Relaxed crystal structures

MoPt3P5 (P3m1), relaxed in r2SCAN+rVV10:
{"group": "P3m1", "cell": {"a": 3.707, "c": 12.604}, "sites": [["Mo", "1a", 0, 0, 0], ["Pt", "1a", 0, 0, 0.2197], ["Pt", "1a", 0, 0, 0.5592], ["Pt", "1b", "1/3", "2/3", 0.8316], ["P", "1b", "1/3", "2/3", 0.1102], ["P", "1b", "1/3", "2/3", 0.6497], ["P", "1c", "2/3", "1/3", 0.3038], ["P", "1c", "2/3", "1/3", 0.4742], ["P", "1c", "2/3", "1/3", 0.888]]}

MoPt3P5 (Pca21), relaxed in r2SCAN+rVV10:
{"group": "Pca2_1", "cell": {"a": 5.701, "b": 34.675, "c": 5.675}, "sites": [["Pt", "4a", 0, 0.0412, 0], ["P", "4a", 0.6103, 0.0595, 0.8902], ["P", "4a", 0.1103, 0.023, 0.6098], ["Pt", "4a", 0.5, 0.1237, -0.0001], ["P", "4a", 0.6103, 0.142, 0.6098], ["P", "4a", 0.1102, 0.1055, 0.8902], ["Pt", "4a", -0.0001, 0.2062, -0.0003], ["P", "4a", 0.6101, 0.2245, 0.8898], ["P", "4a", 0.1103, 0.188, 0.6096], ["Pt", "4a", 0.4992, 0.2886, -0.001], ["P", "4a", 0.611, 0.3068, 0.6078], ["P", "4a", 0.1097, 0.2705, 0.8886], ["Pt", "4a", -0.0025, 0.3715, -0.0129], ["P", "4a", 0.6117, 0.3897, 0.8797], ["P", "4a", 0.1148, 0.3543, 0.6], ["Mo", "4a", 0.4603, 0.4414, 0.2095], ["Mo", "4a", 0.4431, 0.4458, 0.6817], ["Pt", "4a", 0.2546, 0.5084, 0.4367]]}

MoPt3P5 (Pnma), relaxed in r2SCAN+rVV10:
{"group": "Pnma", "cell": {"a": 5.668, "b": 16.524, "c": 6.151}, "sites": [["Pt", "4a", 0, 0, 0], ["P", "8d", 0.8886, 0.0295, 0.6217], ["Pt", "8d", 0.5263, 0.1622, 0.8278], ["P", "8d", 0.3713, 0.1449, 0.4445], ["Mo", "4c", 0.5508, 0.25, 0.2261], ["P", "4c", 0.7188, 0.25, 0.5671]]}

Mo3PtP5 (Pnma), no spin, relaxed in r2SCAN+rVV10:
{"group": "Pnma", "cell": {"a": 5.739, "b": 16.453, "c": 6.109}, "sites": [["Pt", "4a", 0, 0, 0], ["P", "8d", 0.8843, 0.0317, 0.6218], ["Mo", "8d", 0.5734, 0.1598, 0.8082], ["P", "8d", 0.3934, 0.1463, 0.4344], ["Mo", "4c", 0.5995, 0.25, 0.1817], ["P", "4c", 0.7662, 0.25, 0.555]]}

MoPt3P5 (Pca21), relaxed in r2SCAN+rVV10:
{"group": "Pca2_1", "cell": {"a": 5.701, "b": 34.289, "c": 5.697}, "sites": [["Pt", "4a", 0, 0.0417, -0.0003], ["P", "4a", 0.6101, 0.0601, 0.8896], ["P", "4a", 0.1101, 0.0233, 0.6098], ["Pt", "4a", 0.5, 0.125, -0.0004], ["P", "4a", 0.6102, 0.1434, 0.6098], ["P", "4a", 0.1101, 0.1066, 0.8896], ["Pt", "4a", -0.0003, 0.2084, -0.0004], ["P", "4a", 0.6098, 0.2268, 0.8892], ["P", "4a", 0.1103, 0.19, 0.6097], ["Pt", "4a", 0.4993, 0.2915, -0.0007], ["P", "4a", 0.612, 0.3101, 0.6096], ["P", "4a", 0.1091, 0.2734, 0.8895], ["Pt", "4a", 0.0026, 0.3745, 0], ["P", "4a", 0.6022, 0.3954, 0.886], ["P", "4a", 0.1078, 0.3573, 0.6131], ["Pt", "4a", 0.7358, 0.4487, 0.595], ["Mo", "4a", 0.2869, 0.4351, 0.1715], ["Mo", "4a", 0.0861, 0.4892, 0.3595]]}

MoPt3P5 (P21/c), relaxed in r2SCAN+rVV10:
{"group": "P2_1/c", "cell": {"a": 34.506, "b": 5.656, "c": 5.685, "beta": 96.55}, "sites": [["Pt", "2a", 0, 0, 0], ["P", "4e", 0.0185, 0.6096, 0.9025], ["Pt", "4e", 0.0835, 0.5, 0.0576], ["P", "4e", 0.1021, 0.6096, 0.6807], ["P", "4e", 0.065, 0.1095, 0.9345], ["Pt", "4e", 0.1671, -0.0002, 0.115], ["P", "4e", 0.1856, 0.6092, 0.0174], ["P", "4e", 0.1485, 0.1097, 0.7125], ["Pt", "4e", 0.2503, 0.5001, 0.1716], ["P", "4e", 0.269, 0.6103, 0.795], ["P", "4e", 0.2321, 0.1089, 0.049], ["Pt", "4e", 0.3338, 0, 0.2291], ["P", "4e", 0.3566, 0.6088, 0.122], ["P", "4e", 0.3168, 0.105, 0.8272], ["Mo", "4e", 0.4116, 0.6819, 0.8203], ["Mo", "4e", 0.3899, 0.3244, 0.4403], ["P", "4e", 0.4406, 0.0764, 0.6503], ["Pt", "4e", 0.4643, 0.4738, 0.5529], ["Pt", "2d", 0.5, 0, 0.5]]}

MoPt3P5 (P-3), relaxed in r2SCAN+rVV10:
{"group": "P-3", "cell": {"a": 8.315, "c": 9.681}, "sites": [["Pt", "1a", 0, 0, 0], ["Pt", "2d", "1/3", "2/3", 0.6705], ["Pt", "3e", 0.5, 0, 0], ["Pt", "6g", 0.1511, 0.3158, 0.3277], ["P", "2c", 0, 0, 0.3884], ["Mo", "2d", "1/3", "2/3", 0.1492], ["Mo", "2d", "1/3", "2/3", 0.3728], ["P", "6g", 0.244, 0.9835, 0.8765], ["P", "6g", 0.898, 0.3071, 0.1966], ["P", "6g", 0.5786, 0.6451, 0.5392]]}
